Relaxed structures: amorphous SiO2/HfO2 with an oxide layer of 75% B and 25% Sr

Each slab has the added oxide between SiO2 below and HfO2 above. Learned potentials melted, quenched and relaxed it. DFT then relaxed only its middle, for up to 12 steps.

A slab (B6Hf24O107Si24Sr2), relaxed in r2SCAN:
163
Lattice="10.5 0 0 0 10.5 0 0 0 29" pbc="T T F"
O 3.003 5.303 5.393
O 2.218 7.992 5.426
O 0.328 6.162 5.626
O 0.389 10.054 5.663
O 3.948 2.685 5.947
Si 1.937 6.441 5.931
O 3.007 0.001 5.956
O 8.006 0.011 6.084
Si 4.059 4.326 6.239
O 5.602 4.932 6.173
O 9.13 8.247 6.152
Si 1.809 9.397 6.189
O 8.254 5.712 6.391
Si 9.46 9.825 6.447
Si 9.542 6.713 6.504
Si 3.913 1.186 6.666
O 5.473 0.71 6.822
Si 6.841 5.403 7.17
Si 6.946 0.243 7.328
O 2.064 6.485 7.556
O 3.537 4.511 7.72
O 1.465 8.93 7.751
O 9.767 10.467 7.937
O 6.519 6.773 7.994
O 10.076 6.903 8.031
O 3.166 1.264 8.111
O 7.048 4.171 8.226
O 6.835 9.361 8.198
O 7.665 1.368 8.279
Si 1.074 7.456 8.392
Si 9.141 1.09 8.953
Si 6.793 7.977 9.053
O 10.055 2.446 9.189
Si 2.861 4.28 9.206
O 1.233 4.358 9.288
Si 3.106 1.29 9.7
Si 7.407 4.235 9.822
O 3.345 2.888 9.976
O 8.986 4.607 9.959
O 1.212 7.472 9.961
O 8.164 7.808 9.956
O 4.202 0.142 10.133
Si 10.407 3.753 10.097
O 3.467 5.509 10.079
O 5.765 8.381 10.21
O 8.951 0.366 10.367
O 1.721 0.791 10.42
O 6.967 2.774 10.476
O 6.536 5.316 10.673
O 3.527 8.069 10.938
Si 4.617 9.26 10.883
Si 3.533 6.492 11.322
Si 1.022 7.617 11.547
O 0.175 3.54 11.635
Si 8.497 7.817 11.553
Si 1.443 0.256 11.939
O 9.991 7.229 11.87
Si 8.95 0.328 11.957
Si 6.688 2.485 12.043
O 1.294 9.143 12.003
O 2.11 6.535 12.21
O 4.728 6.007 12.334
O 8.475 9.311 12.27
Si 6.412 5.609 12.362
O 7.447 6.912 12.368
O 4.951 9.752 12.385
O 10.457 0.732 12.503
O 5.268 1.84 12.489
O 7.942 1.503 12.556
O 2.755 0.769 12.773
O 6.885 3.949 12.758
Si 4.367 0.597 13.11
Sr 9.558 3.348 13.627
O 6.388 5.82 14.149
Sr 3.406 6.172 14.584
O 4.531 0.443 14.692
O 2.601 8.612 14.714
O 5.128 7.99 14.827
O 0.728 7.142 15.022
B 6.514 4.783 15.071
B 1.349 8.409 15.173
O 0.566 2.064 15.257
O 7.639 9.733 15.372
O 8.889 1.229 15.492
O 1.225 4.333 15.517
O 7.753 4.356 15.521
O 8.833 6.951 15.54
Hf 6.924 7.895 15.567
O 5.331 4.423 15.697
B 1.435 3.022 15.822
B 10.137 6.854 15.824
O 0.638 9.312 15.923
Hf 4.21 9.417 15.931
B 7.784 0.441 15.978
B 10.135 1.33 15.985
O 6.992 0.992 16.94
O 2.263 2.811 16.885
O 10.379 6.304 17.142
O 5.911 8.784 17.092
O 10.47 0.893 17.248
O 6.715 6.375 17.232
O 2.929 8.366 17.201
O 3.197 0.374 17.306
Hf 8.401 4.983 17.359
O 3.243 5.628 17.402
Hf 1.497 9.886 17.628
O 9.928 3.685 17.731
Hf 1.412 4.652 17.725
Hf 5.163 4.807 17.669
O 7.036 3.793 18.176
O 4.661 3.096 18.422
Hf 6.576 1.836 18.71
Hf 3.175 1.826 18.757
Hf 10.293 2.074 18.938
Hf 3.139 7.3 18.863
Hf 6.396 7.782 18.875
O 8.35 8.512 18.863
Hf 9.945 7.43 18.991
O 1.184 8.487 19.002
O 1.551 3.249 19.175
O 1.373 0.698 19.315
O 8.439 1.247 19.322
O 8.611 5.859 19.252
O 1.386 5.97 19.311
O 4.994 6.042 19.287
O 4.66 8.515 19.334
O 4.938 0.828 19.373
O 3.154 1.923 20.998
O 6.651 1.924 20.994
O 10.152 1.926 20.995
O 3.155 7.171 20.982
O 6.658 7.175 20.98
O 10.161 7.172 20.979
O 3.158 4.642 21.181
O 6.656 4.645 21.173
O 10.156 4.644 21.179
O 3.156 9.896 21.186
O 6.655 9.898 21.189
O 10.157 9.898 21.183
Hf 1.406 0.512 21.477
Hf 4.905 0.513 21.481
Hf 8.407 0.513 21.478
Hf 1.408 5.759 21.461
Hf 4.907 5.761 21.46
Hf 8.407 5.762 21.459
Hf 3.157 3.177 22.579
Hf 6.655 3.18 22.575
Hf 10.154 3.178 22.577
Hf 3.156 8.42 22.569
Hf 6.657 8.422 22.571
Hf 10.158 8.421 22.567
O 1.406 7.123 22.937
O 4.91 7.128 22.933
O 8.409 7.129 22.933
O 1.402 1.878 22.952
O 4.907 1.882 22.955
O 8.404 1.884 22.951
O 1.406 4.321 22.995
O 4.907 4.326 22.995
O 8.403 4.327 22.993
O 1.406 9.565 22.999
O 4.903 9.569 23.004
O 8.409 9.57 22.999

A slab (B6Hf24O107Si24Sr2), relaxed in r2SCAN:
163
Lattice="10.5 0 0 0 10.5 0 0 0 29" pbc="T T F"
O 2.867 2.865 5.524
O 5.545 3.432 5.49
O 0.218 3.483 5.486
O 0.972 0.906 5.622
O 7.656 1.917 5.559
O 0.403 8.743 5.679
O 8.999 10.304 5.679
O 10.279 6.094 5.796
O 8.203 4.44 5.895
Si 1.363 2.436 6.013
Si 7.058 3.302 6.107
Si 9.795 4.607 6.246
O 2.228 7.192 6.209
Si 0.024 10.211 6.2
Si 7.805 0.562 6.424
Si 4.264 2.882 6.37
Si 0.621 7.326 6.419
O 6.435 10.212 6.42
O 4.045 9.175 6.669
O 4.459 1.349 6.899
Si 3.308 7.849 7.218
Si 5.028 10.358 7.202
O 4.31 6.599 7.508
O 1.403 2.57 7.634
O 4.238 3.925 7.627
O 6.815 3.069 7.678
O 0.079 10.281 7.838
O 10.083 4.404 7.858
O 8.265 0.832 7.969
O 2.075 5.135 8.039
O 0.199 7.421 8.004
Si 3.682 5.298 8.261
Si 1.043 3.939 8.434
O 2.537 8.238 8.606
O 5.268 10.115 8.781
Si 9.358 0.05 8.89
Si 7.065 3.576 9.267
Si 1.123 7.789 9.325
O 8.611 9.193 9.412
O 6.639 5.153 9.475
O 5.532 7.542 9.553
O 3.903 5.213 9.829
O 8.555 3.542 9.991
O 1.216 3.796 10.019
Si 5.205 9.058 9.974
O 9.752 0.924 10.169
O 6.226 2.58 10.223
O 1.008 6.467 10.267
Si 6.33 6.423 10.449
O 0.823 9.031 10.374
Si 7.865 8.877 10.816
O 3.86 9.206 10.839
O 7.684 7.254 10.917
O 6.368 9.46 11.012
O 4.429 1.015 11.059
Si 1.155 5.066 11.067
B 3.604 10.483 11.293
Si 4.047 5.01 11.426
Si 5.358 2.228 11.556
Si 8.95 3.722 11.562
Si 9.437 0.696 11.747
O 5.304 6.048 11.694
O 2.446 0.148 11.933
O 4.477 3.541 11.89
O 10.313 4.596 11.866
Si 1.23 9.57 11.895
O 8.508 9.857 11.941
O 2.511 5.198 11.967
O 9.101 2.211 12.265
O 7.808 4.533 12.361
O 0.196 0.154 12.55
O 6.194 1.737 12.846
O 1.366 8.265 12.793
B 8.108 5.316 13.492
O 7.713 6.603 13.621
Sr 6.126 8.508 14.013
B 1.33 8.19 14.202
Si 5.991 1.45 14.472
O 8.92 4.847 14.499
O 4.85 0.277 14.649
O 0.29 7.502 14.731
Sr 10.025 2.658 14.81
O 2.303 8.802 14.902
O 1.675 1.434 14.969
O 5.385 2.847 15.071
O 4.803 6.979 15.07
O 7.416 1.137 15.191
Hf 9.041 6.859 15.285
O 7.87 8.38 15.634
Hf 3.027 10.493 15.78
B 2.196 2.325 15.892
O 1.723 3.613 15.981
B 4.995 6.772 16.343
B 5.305 3.098 16.407
O 3.143 1.796 16.725
O 9.326 2.538 17.031
O 4.455 3.986 16.999
O 6.167 6.804 17.096
O 4.013 9.398 17.154
Hf 7.881 1.158 17.324
O 6.13 2.437 17.334
O 1.309 6.439 17.282
O 3.875 6.516 17.268
O 9.034 6.658 17.256
O 1.474 9.839 17.276
O 9.095 9.994 17.427
Hf 2.461 4.808 17.452
Hf 2.372 8.12 17.741
Hf 7.687 8.356 17.739
O 6.556 10.157 17.761
O 0.93 4.414 18.662
Hf 0.037 9.964 18.84
Hf 10.046 2.908 18.907
Hf 10.229 6.319 18.872
Hf 4.956 9.826 18.912
Hf 4.976 3.168 18.955
Hf 5.224 6.384 18.988
O 0.703 1.296 19.075
O 6.176 4.699 19.226
O 0.966 8.126 19.162
O 6.236 8.131 19.233
O 4.272 1.206 19.306
O 8.478 1.445 19.293
O 3.554 4.683 19.281
O 8.946 8.146 19.34
O 9.038 4.741 19.413
O 3.643 8.173 19.372
O 4.792 2.959 21.022
O 10.043 2.96 21.024
O 4.794 6.461 21.024
O 10.044 6.46 21.025
O 4.794 9.959 21.024
O 10.043 9.959 21.023
O 2.265 2.958 21.218
O 7.515 2.957 21.217
O 2.264 6.456 21.219
O 7.516 6.456 21.219
O 2.266 9.955 21.219
O 7.515 9.957 21.219
Hf 3.378 1.207 21.506
Hf 8.629 1.207 21.506
Hf 3.379 4.706 21.507
Hf 8.63 4.706 21.507
Hf 3.38 8.206 21.508
Hf 8.629 8.207 21.508
Hf 0.793 2.955 22.607
Hf 6.042 2.955 22.607
Hf 0.793 6.455 22.61
Hf 6.044 6.455 22.609
Hf 0.794 9.954 22.609
Hf 6.043 9.954 22.608
O 1.939 1.205 23.03
O 4.747 1.21 22.98
O 7.189 1.205 23.03
O 9.997 1.209 22.981
O 1.939 4.705 23.033
O 4.748 4.709 22.979
O 7.189 4.705 23.032
O 9.997 4.709 22.981
O 1.938 8.203 23.032
O 4.747 8.209 22.983
O 7.188 8.204 23.031
O 9.997 8.21 22.983

A slab (B6Hf24O107Si24Sr2), relaxed in r2SCAN:
163
Lattice="10.5 0 0 0 10.5 0 0 0 29" pbc="T T F"
O 1.528 5.65 5.411
O 10.086 7.745 5.51
O 2.357 2.89 5.612
O 7.409 8.107 5.598
O 4.692 8.739 5.551
O 2.846 0.21 5.659
O 0.362 1.265 5.686
O 3.949 4.829 6.035
O 2.122 8.178 6.03
Si 0.961 7.053 6.092
O 8.904 10.155 6.08
Si 1.901 1.433 6.174
Si 2.369 4.428 6.165
Si 8.849 8.543 6.231
O 8.444 2.309 6.311
O 6.804 4.389 6.324
Si 3.306 9.261 6.258
Si 5.981 8.136 6.362
Si 9.491 1.085 6.531
Si 5.364 5.053 6.805
O 5.612 6.641 6.845
Si 8.04 3.655 7.135
O 9.398 4.539 7.386
O 1.598 4.3 7.621
O 0.579 6.617 7.609
O 6.166 9.104 7.669
O 1.927 1.31 7.807
O 8.875 8.168 7.805
O 3.611 9.394 7.857
O 9.86 1.13 8.118
Si 0.256 5.11 8.124
O 5.057 4.369 8.236
O 7.438 3.297 8.612
Si 4.966 9.235 8.748
Si 9.837 7.341 8.838
Si 0.757 1.27 8.923
O 9.983 5.807 9.409
Si 6.165 3.966 9.493
O 4.641 7.86 9.545
O 0.602 2.772 9.625
O 5.163 10.465 9.747
O 10.367 8.277 9.962
O 1.145 0.205 10.057
O 6.537 5.399 10.27
O 5.864 2.902 10.583
O 2.196 7.509 10.793
Si 3.808 7.691 10.946
Si 0.739 2.939 11.267
Si 0.725 7.917 11.363
Si 4.956 10.348 11.367
O 2.332 2.938 11.59
Si 0.935 0.268 11.72
O 10.488 4.231 11.746
Si 6.131 6.087 11.714
O 4.492 6.427 11.657
O 3.942 9.133 11.668
O 10.448 1.578 11.818
O 6.976 7.492 11.819
O 4.584 1.272 11.996
O 6.402 9.995 11.99
Sr 7.322 1.853 12.211
O 0.14 6.741 12.212
O 0.495 9.297 12.158
O 2.289 0.571 12.477
Si 3.193 1.917 12.556
Si 10.157 5.353 12.909
O 8.581 5.431 13.02
Si 6.81 8.676 12.957
O 6.225 5.239 13.09
O 7.559 3.396 13.845
B 7.508 4.825 13.756
O 5.504 8.156 13.789
O 7.961 9.291 13.845
O 3.448 2.568 13.977
O 0.544 5.072 14.205
O 0.713 1.38 14.536
Sr 4.087 4.998 14.907
B 4.988 8.605 15.011
O 7.544 5.206 15.203
O 3.145 10.295 15.152
O 7.875 1.091 15.371
O 3.757 8.052 15.366
Hf 2.424 1.566 15.546
O 8.055 7.473 15.663
B 2.837 9.084 15.725
O 9.698 3.447 15.77
Si 0.434 4.527 15.798
O 5.71 9.423 15.785
Hf 7.593 3.053 15.892
Hf 7.739 9.392 15.95
Hf 9.928 1.145 15.979
O 1.939 3.809 15.971
O 5.694 3.648 16.125
B 7.64 6.282 16.06
O 1.799 8.912 16.529
O 9.641 9.747 16.527
O 0.294 5.847 16.71
O 1.013 1.139 17.21
O 3.482 1.918 17.191
O 7.214 6.058 17.35
O 3.924 5.432 17.466
O 8.936 1.855 17.639
Hf 5.716 4.434 18.04
O 7.492 3.517 18.06
Hf 2.617 3.749 18.063
O 7.099 8.886 18.153
Hf 0.639 9.25 18.193
O 0.619 3.866 18.251
O 4.807 8.35 18.442
B 8.486 2.742 18.589
O 9.686 7.746 18.559
B 5.82 9.248 18.574
Hf 0.401 5.979 18.758
O 1.824 7.594 18.812
O 4.654 3.124 18.953
Hf 3.7 6.843 19.039
Hf 3.805 1.137 19.051
Hf 7.828 7.016 19.072
Hf 0.298 1.847 19.154
O 5.544 10.432 19.254
O 9.962 10.471 19.29
O 2.27 10.334 19.364
O 2.252 2.419 19.503
O 2.333 5.253 19.495
O 9.084 5.501 19.486
O 5.765 5.855 19.477
O 9.128 2.819 19.743
O 0.481 1.295 21.138
O 3.982 1.294 21.14
O 7.484 1.297 21.14
O 0.484 6.544 21.138
O 3.983 6.544 21.135
O 7.482 6.546 21.137
O 0.487 4.018 21.334
O 3.985 4.017 21.335
O 7.485 4.019 21.333
O 0.489 9.269 21.336
O 3.985 9.267 21.335
O 7.485 9.27 21.334
Hf 2.236 5.132 21.622
Hf 5.735 5.133 21.621
Hf 9.236 5.133 21.62
Hf 2.238 10.383 21.625
Hf 5.735 10.383 21.625
Hf 9.237 10.383 21.622
Hf 0.485 2.546 22.723
Hf 3.985 2.547 22.724
Hf 7.486 2.547 22.723
Hf 0.486 7.796 22.722
Hf 3.985 7.795 22.722
Hf 7.484 7.797 22.722
O 2.233 1.255 23.095
O 5.735 1.254 23.095
O 9.236 1.25 23.095
O 5.736 3.695 23.149
O 9.236 3.692 23.145
O 2.237 6.504 23.092
O 5.733 6.503 23.092
O 9.234 6.501 23.092
O 9.236 8.941 23.145
O 2.236 3.696 23.152
O 2.236 8.944 23.154
O 5.735 8.944 23.15

A slab (B6Hf24O107Si24Sr2), relaxed in r2SCAN:
163
Lattice="10.5 0 0 0 10.5 0 0 0 29" pbc="T T F"
O 2.196 9.582 5.38
O 3.457 1.497 5.519
O 4.907 9.695 5.539
O 2.229 6.995 5.665
O 3.56 4.339 5.762
O 10.252 8.343 5.896
Si 3.481 10.419 5.95
Si 1.383 8.343 6.099
O 7.583 8.795 6.15
Si 3.714 2.834 6.449
Si 2.72 5.62 6.429
Si 6.082 9.27 6.615
O 9.355 0.16 6.735
O 10.402 2.577 6.66
O 1.267 4.969 6.75
Si 9.071 9.065 6.806
O 5.261 2.635 6.97
O 6.335 0.138 7.43
Si 0.986 3.529 7.424
Si 9.438 1.567 7.516
O 2.467 2.821 7.546
O 5.471 8.047 7.479
O 3.37 10.364 7.591
O 7.912 2.169 7.669
O 3.667 6.087 7.675
O 1.453 8.596 7.705
Si 6.341 1.71 7.786
O 9.073 8.654 8.395
Si 4.519 7.212 8.488
Si 2.511 9.425 8.609
O 0.241 3.894 8.797
O 10.253 1.353 8.91
O 9.43 6.233 9.136
O 3.45 8.221 9.199
O 5.801 1.702 9.306
O 5.494 6.687 9.64
O 1.889 10.465 9.617
Si 9.49 7.757 9.664
Si 10.07 4.92 9.876
Si 0.689 0.901 10.16
O 0.463 8.145 10.282
Si 5.202 1.329 10.735
O 8.761 4.406 10.788
O 0.857 5.333 10.767
O 1.397 2.156 10.883
O 8.454 7.882 10.91
O 3.614 5.718 11.014
O 4.548 10.343 10.971
O 4.037 2.408 11.054
Si 5.036 6.486 11.179
O 0.036 10.475 11.329
O 6.482 1.528 11.72
Si 2.17 5.412 11.704
Si 0.698 8.998 11.67
O 6.291 5.597 11.758
Si 2.636 2.514 11.861
Si 7.769 4.922 12.005
O 4.72 7.89 11.995
O 2.297 9.184 12.026
Si 3.928 9.325 12.107
O 2.411 3.992 12.418
Si 8.692 7.723 12.535
O 1.905 6.592 12.743
O 8.667 6.034 12.829
O 10.231 8.306 12.791
O 7.423 3.651 13.034
O 2.756 1.557 13.172
Si 6.727 2.16 13.173
O 7.572 8.352 13.407
O 10.429 3.049 13.541
O 4.344 10.072 13.561
O 5.285 2.086 13.936
O 7.657 1.125 14.025
B 1.865 6.554 14.109
Si 3.969 1.11 14.165
B 0.614 2.502 14.418
O 1.102 5.603 14.77
O 2.665 7.322 14.89
B 8.583 1.023 15.045
Sr 6.321 9.28 15.007
Sr 9.371 4.774 15.084
O 4.145 5.042 15.092
B 4.971 5.944 15.327
O 8.908 10.203 15.343
O 1.231 2.023 15.418
O 3.681 1.12 15.737
O 9.003 2.099 15.719
O 5.799 6.85 15.702
O 9.224 8.095 16.329
B 9.591 9.463 16.293
Hf 2.308 6.019 16.436
Hf 2.359 2.146 17.105
B 8.194 7.727 17.122
O 1.813 4.159 17.221
O 0.968 7.144 17.24
O 10.45 9.968 17.195
O 9.647 4.184 17.431
O 7.308 0.921 17.509
O 4.108 3.134 17.542
O 7.792 6.484 17.502
O 7.269 8.725 17.453
O 4.406 8.758 17.451
O 7.248 3.505 17.746
O 3.982 6.066 17.669
Hf 8.969 2.247 17.76
Hf 5.663 7.209 17.924
Hf 5.755 2.213 18.08
O 0.502 1.988 18.212
O 2.522 0.545 18.431
Hf 0.561 4.177 18.991
Hf 3.897 9.71 19.045
Hf 3.86 4.606 19.133
Hf 7.894 4.959 19.053
Hf 0.594 7.258 19.108
Hf 7.372 10.039 19.077
Hf 0.438 10.487 19.085
O 5.51 0.51 19.172
O 5.933 5.702 19.218
O 9.061 0.707 19.295
O 1.963 5.761 19.362
O 9.694 5.863 19.378
O 9.546 8.678 19.503
O 2.359 3.245 19.64
O 5.798 8.499 19.605
O 2.051 8.735 19.574
O 5.517 3.245 19.692
O 9.157 3.334 19.669
O 0.502 9.815 21.238
O 3.999 9.814 21.238
O 7.501 9.815 21.24
O 0.502 4.567 21.256
O 4.002 4.566 21.258
O 7.504 4.567 21.257
O 0.504 2.044 21.447
O 4.007 2.041 21.447
O 7.506 2.043 21.448
O 0.503 7.288 21.439
O 4.004 7.289 21.441
O 7.503 7.288 21.44
Hf 2.256 3.158 21.743
Hf 5.755 3.157 21.744
Hf 9.254 3.159 21.743
Hf 2.253 8.406 21.723
Hf 5.754 8.406 21.723
Hf 9.254 8.404 21.723
Hf 0.504 0.569 22.826
Hf 4.005 0.567 22.826
Hf 7.505 0.569 22.827
Hf 0.503 5.825 22.836
Hf 4.003 5.826 22.837
Hf 7.503 5.825 22.837
O 2.251 4.533 23.212
O 5.753 4.534 23.211
O 9.252 4.533 23.212
O 2.255 9.78 23.191
O 5.752 9.78 23.19
O 9.256 9.778 23.191
O 2.255 1.719 23.262
O 5.756 1.718 23.265
O 9.255 1.718 23.265
O 2.252 6.975 23.256
O 5.753 6.976 23.258
O 9.253 6.974 23.258

A slab (B6Hf24O107Si24Sr2), relaxed in r2SCAN:
163
Lattice="10.5 0 0 0 10.5 0 0 0 29" pbc="T T F"
O 2.8 1.732 5.254
O 3.78 4.45 5.347
O 2.109 9.531 5.486
O 5.702 6.305 5.602
O 2.849 6.98 5.679
Si 3.501 2.99 6.036
Si 4.111 5.93 5.998
O 8.087 7.658 6.072
Si 2.239 0.499 6.184
Si 1.842 8.138 6.328
O 0.204 7.961 6.384
O 4.866 2.257 6.526
O 8.111 5.045 6.475
Si 7.133 6.383 6.474
O 0.777 1.049 6.611
O 9.102 10.183 6.59
Si 9.228 8.556 6.842
O 8.94 2.442 6.899
Si 9.775 1.052 7.199
O 2.535 3.349 7.301
O 3.264 0.193 7.466
Si 8.142 3.76 7.5
O 4.159 5.885 7.622
O 6.579 3.515 7.778
O 2.259 8.384 7.897
Si 5.511 2.351 8.001
O 6.653 6.576 8.016
O 4.837 8.443 8.03
O 8.918 8.432 8.432
Si 3.508 9.333 8.36
Si 5.133 6.892 8.465
O 6.283 1.079 8.646
O 9.939 0.973 8.819
Si 2.794 3.078 8.87
O 8.663 4.085 9.011
O 4.367 2.756 9.069
O 1.847 1.763 9.321
O 2.575 4.331 9.862
Si 9.114 9.1 9.927
O 3.484 9.717 9.913
Si 0.592 0.84 9.957
O 4.871 6.724 10.017
O 8.012 10.269 10.142
Si 6.836 0.836 10.156
O 0.15 9.718 10.222
Si 7.896 3.804 10.422
O 6.604 4.746 10.449
O 7.428 2.265 10.655
O 8.591 7.987 10.987
O 5.64 0.258 11.096
Si 5.672 5.856 11.124
Si 4.122 10.232 11.313
Si 2.93 4.645 11.426
O 0.633 1.445 11.483
O 8.865 4.177 11.657
O 3.233 0.965 11.825
O 4.474 5.008 11.832
O 2.076 5.943 11.802
O 6.611 6.932 11.879
B 7.78 7.681 12.049
O 2.392 3.377 12.273
Si 1.98 1.818 12.372
O 4.019 9.046 12.411
O 10.148 6.3 12.626
Si 9.214 5.029 12.971
Si 1.203 6.484 13.034
O 1.648 8.014 13.243
O 8.129 8.007 13.332
Si 3.09 8.615 13.692
O 7.916 5.484 13.803
O 1.714 1.531 13.922
O 10.11 4.038 13.916
O 1.405 5.563 14.376
Si 7.688 6.954 14.542
O 3.829 7.48 14.553
O 2.844 9.929 14.612
O 0.329 10.29 14.614
B 0.691 4.455 14.722
B 1.705 0.39 14.842
B 4.93 6.685 14.831
O 6.139 7.326 14.803
Sr 9.472 1.815 14.897
O 4.818 5.376 15.113
O 7.39 0.569 15.237
B 10.335 9.423 15.525
O 0.914 3.674 15.785
O 8.529 6.986 15.89
O 9.043 9.501 16.048
Sr 5.006 0.419 16.069
O 0.626 8.478 16.127
O 1.821 0.813 16.198
O 7.107 3.581 16.24
B 7.777 10.193 16.162
O 4.262 2.632 16.397
Hf 5.308 4.412 16.768
Hf 2.349 2.84 16.903
O 6.973 9.828 17.216
O 9.373 1.431 17.345
Hf 9.428 7.788 17.526
O 3.175 4.635 17.617
Hf 1.896 9.324 17.609
O 5.528 6.156 17.729
Hf 7.947 2.786 17.816
O 10.081 6.049 18.096
O 3.45 10.489 18.115
O 2.566 7.642 18.273
O 0.085 9.55 18.39
O 6.695 1.52 18.64
O 1.627 2.189 18.585
O 6.647 4.053 18.85
O 8.033 8.061 18.876
Hf 3.16 5.938 19.1
Hf 10.194 0.976 19.211
O 9.46 3.093 19.25
Hf 6.802 9.818 19.316
Hf 6.502 6.566 19.407
O 5.6 8.309 19.54
O 4.138 2.907 19.563
Hf 3.166 1.157 19.705
Hf 10.062 4.924 19.723
O 8.509 0.296 20.112
Hf 5.936 2.71 20.148
O 1.493 5.469 20.116
O 1.384 0.399 20.241
O 4.822 5.704 20.231
O 8.322 5.68 20.239
O 5.108 0.583 20.256
O 3.149 4.159 21.852
O 6.649 4.158 21.854
O 10.149 4.16 21.855
O 3.15 9.408 21.853
O 6.649 9.409 21.853
O 10.148 9.41 21.852
O 3.15 1.435 22.048
O 10.149 1.437 22.049
O 6.651 6.685 22.05
O 10.151 6.688 22.046
O 6.65 1.436 22.05
O 3.15 6.686 22.05
Hf 1.398 0.324 22.335
Hf 4.9 0.323 22.337
Hf 8.398 0.324 22.337
Hf 1.399 5.574 22.338
Hf 4.899 5.574 22.338
Hf 8.4 5.573 22.337
Hf 3.15 2.909 23.436
Hf 6.649 2.911 23.438
Hf 10.15 2.909 23.438
Hf 3.15 8.159 23.437
Hf 6.651 8.158 23.437
Hf 10.15 8.158 23.436
O 1.402 4.204 23.81
O 4.896 4.204 23.811
O 8.396 4.205 23.812
O 1.398 9.454 23.808
O 4.899 9.453 23.81
O 8.398 9.454 23.81
O 1.399 1.763 23.86
O 4.899 1.763 23.861
O 8.4 1.765 23.862
O 1.398 7.013 23.862
O 4.9 7.013 23.862
O 8.402 7.013 23.862

A slab (B6Hf24O107Si24Sr2), relaxed in r2SCAN:
163
Lattice="10.5 0 0 0 10.5 0 0 0 29" pbc="T T F"
O 2.996 5.014 5.12
O 5.366 3.873 5.521
O 5.246 6.572 5.46
Si 4.455 5.193 5.823
O 0.257 4.085 6.084
O 7.318 8.254 6.055
Si 1.819 4.564 6.187
O 7.016 1.911 6.259
O 10.146 8.079 6.409
Si 5.887 7.631 6.545
O 3.101 0.407 6.641
O 2.465 3.141 6.708
Si 5.922 2.995 6.781
O 4.772 8.794 6.798
O 1.563 6.036 6.851
Si 8.675 8.676 6.893
O 8.685 10.321 6.942
O 2.119 8.527 7.227
Si 8.118 1.306 7.293
Si 0.922 7.451 7.29
Si 3.167 1.871 7.389
O 9.255 2.443 7.404
Si 3.418 9.474 7.374
O 4.739 2.2 7.537
Si 10.026 3.853 7.537
O 4.248 5.209 7.48
O 6.521 4.073 7.872
O 9.201 5.213 7.938
O 6.17 6.789 7.918
O 8.483 7.932 8.318
Si 5.619 5.339 8.391
O 7.323 1.287 8.708
O 0.644 3.569 8.691
O 2.486 1.594 8.844
Si 9.276 6.598 8.837
O 0.328 7.123 8.783
O 3.622 9.763 8.976
Si 1.555 2.943 9.818
Si 2.795 0.247 9.926
O 5.159 5.348 9.899
O 9.555 0.653 10.208
Si 7.944 0.97 10.23
O 2.951 3.567 10.289
O 8.926 6.223 10.322
O 1.376 10.097 10.269
O 7.275 10.138 10.901
O 3.663 1.052 11
O 0.746 2.443 11.058
O 7.673 2.172 11.27
Si 0.109 10.451 11.296
Si 5.455 4.824 11.403
Si 3.67 2.64 11.5
O 5.166 3.227 11.53
O 7.008 5.115 11.572
Si 8.092 6.271 11.695
O 7.402 7.717 11.826
O 9.62 9.22 11.853
Si 7.97 9.199 12.027
O 4.527 5.584 12.459
O 0.96 0.328 12.637
O 2.814 2.752 12.814
Si 7.947 2.15 12.896
O 9.086 5.977 12.91
O 9.396 1.519 13.168
Hf 0.887 2.356 13.197
O 7.895 3.64 13.474
O 7.708 9.617 13.581
O 6.817 1.305 13.736
O 10.467 4.018 13.896
Si 9.027 4.714 13.942
Si 4.593 5.72 14.09
B 7.099 0.11 14.383
O 6.202 5.745 14.437
O 3.951 7.17 14.373
Sr 10.186 9.677 14.595
O 3.771 4.537 14.809
O 1.61 2.258 15.165
O 8.382 5.245 15.34
B 6.993 5.316 15.477
B 3.894 8.02 15.451
O 6.952 10.453 15.701
O 4.918 8.788 15.809
O 9.198 8.221 16
O 10.112 1.358 16.093
B 0.632 2.313 16.136
O 2.685 8.027 16.165
Hf 2.679 4.065 16.42
O 6.434 4.862 16.619
O 1.319 5.716 16.706
B 8.679 7.477 16.944
O 0.748 3.274 17.064
Sr 6.247 2.413 17.178
O 3.757 5.782 17.241
Si 2.446 6.798 17.204
O 7.27 7.353 17.155
B 9.594 0.982 17.342
Hf 6.204 9.239 17.272
O 3.84 3.112 17.625
O 8.348 1.217 17.748
O 9.464 6.903 17.982
O 5.261 0.302 18.097
O 10.423 0.281 18.168
Hf 5.871 6.011 18.231
O 4.977 7.859 18.34
Hf 0.137 5.091 18.481
O 8.964 4.026 18.618
O 2.032 7.266 18.671
O 5.892 4.114 19.026
O 7.673 9.252 19.069
O 1.869 4.466 19.197
O 2.468 1.74 19.509
Hf 3.691 3.804 19.602
Hf 4.118 0.487 19.73
O 7.282 6.184 19.746
O 2.521 9.598 19.734
Hf 1.037 0.461 19.822
Hf 8.505 0.55 19.765
Hf 8.775 7.588 19.806
Hf 3.594 7.768 19.849
Hf 7.68 4.016 20.044
O 7.346 2.072 20.082
O 4.386 5.827 20.103
O 10.114 1.827 20.335
O 10.055 5.944 20.28
O 4.761 2.248 20.406
O 4.908 9.257 20.434
O 9.995 9.343 20.355
O 8.772 7.497 21.949
O 3.508 0.508 21.963
O 8.759 0.508 21.952
O 3.509 3.987 21.961
O 8.76 3.986 21.954
O 3.521 7.497 21.958
O 0.799 7.495 22.149
O 6.048 7.496 22.146
O 0.789 0.499 22.159
O 6.037 0.498 22.158
O 0.789 3.992 22.159
O 6.038 3.992 22.158
Hf 4.921 2.246 22.449
Hf 10.172 2.244 22.442
Hf 4.933 5.745 22.44
Hf 10.185 5.743 22.436
Hf 4.932 9.246 22.442
Hf 10.185 9.245 22.434
Hf 2.263 0.496 23.55
Hf 7.516 0.497 23.541
Hf 2.264 3.992 23.549
Hf 7.516 3.992 23.542
Hf 2.27 7.494 23.543
Hf 7.522 7.495 23.534
O 3.558 2.247 23.931
O 8.809 2.246 23.922
O 3.567 5.744 23.913
O 8.817 5.744 23.904
O 3.566 9.247 23.914
O 8.817 9.248 23.903
O 1.115 2.244 23.972
O 6.367 2.246 23.971
O 1.126 5.748 23.966
O 6.377 5.75 23.962
O 1.125 9.242 23.965
O 6.378 9.243 23.964
